Crystal record: Nb3GaC2 (P63/mmc)

Nb3GaC2 was derived from V3GaC2 (P63/mmc; itself a constructed crystal) by replacing V by Nb.

We optimised the atoms and lattice with plane-wave r2SCAN, keeping the symmetry. For comparison we relaxed it with the hybrid HSE06 and PBEsol.

Computing times, on virtual CPUs of a shared AMD EPYC server
Method | k-points | One run
r2SCAN | 13×13×2 | 48 s on 1 CPU
PBEsol | 13×13×2 | 29 s on 1 CPU
r2SCAN+SOC | 13×13×2 | 69 s on 2 CPUs
HSE06 | 12×12×2 | 45 s on 8 CPUs
One run is the wall time to compute the 12-atom cell from scratch, at fixed geometry with those k-points, plus any analysis of its bands, orbitals and charges, which differs between methods.

The formation energy's elemental references include diamond-cubic C. The resistivity is only the part that phonons cause in a perfect, ordered crystal, by the Boltzmann equation with harmonic phonons and no thermal expansion. In tests, half of 74 compounds measured 1.1 to 2 times r2SCAN's value, or 1.2 to 2.1 times PBEsol's, in part from their defects. A quarter measured more, carbides often several times as much, and a few about a third less than was computed. The mean over directions is the inverse of the mean conductivity, and is near a polycrystal's value. HSE06 tends to make a metal's bands too wide and its moments too large, so a GGA is often nearer to measurement.

Method | Formation energy (eV/atom) | Volume per atom (Å³) | Resistivity from phonons at 300 K (mean over directions), in μΩ cm | Bulk modulus (GPa)
r2SCAN | −0.682 | 13.34 | 65.7 | n/a
HSE06 | −0.719 | 13.16 | n/a | n/a
PBEsol | −0.650 | 13.08 | 49.3 | 221

It has no band gap in r2SCAN, and the states at the Fermi level are mainly Nb d. It has none in HSE06 either.

At 0 K, r2SCAN finds no imaginary vibration in a supercell of 600 atoms.

The crystal is hexagonal (P63/mmc). Its primitive cell in POSCAR format:
Nb3GaC2
1.0
3.1223 0 0
-1.5611 2.704 0
0 0 18.9657
C Nb Ga
4 6 2
Direct
0.3333 0.6667 0.5696
0.6667 0.3333 0.4304
0.6667 0.3333 0.0696
0.3333 0.6667 0.9304
0 0 0
0 0 0.5
0.3333 0.6667 0.1347
0.6667 0.3333 0.8653
0.6667 0.3333 0.6347
0.3333 0.6667 0.3653
0 0 0.25
0 0 0.75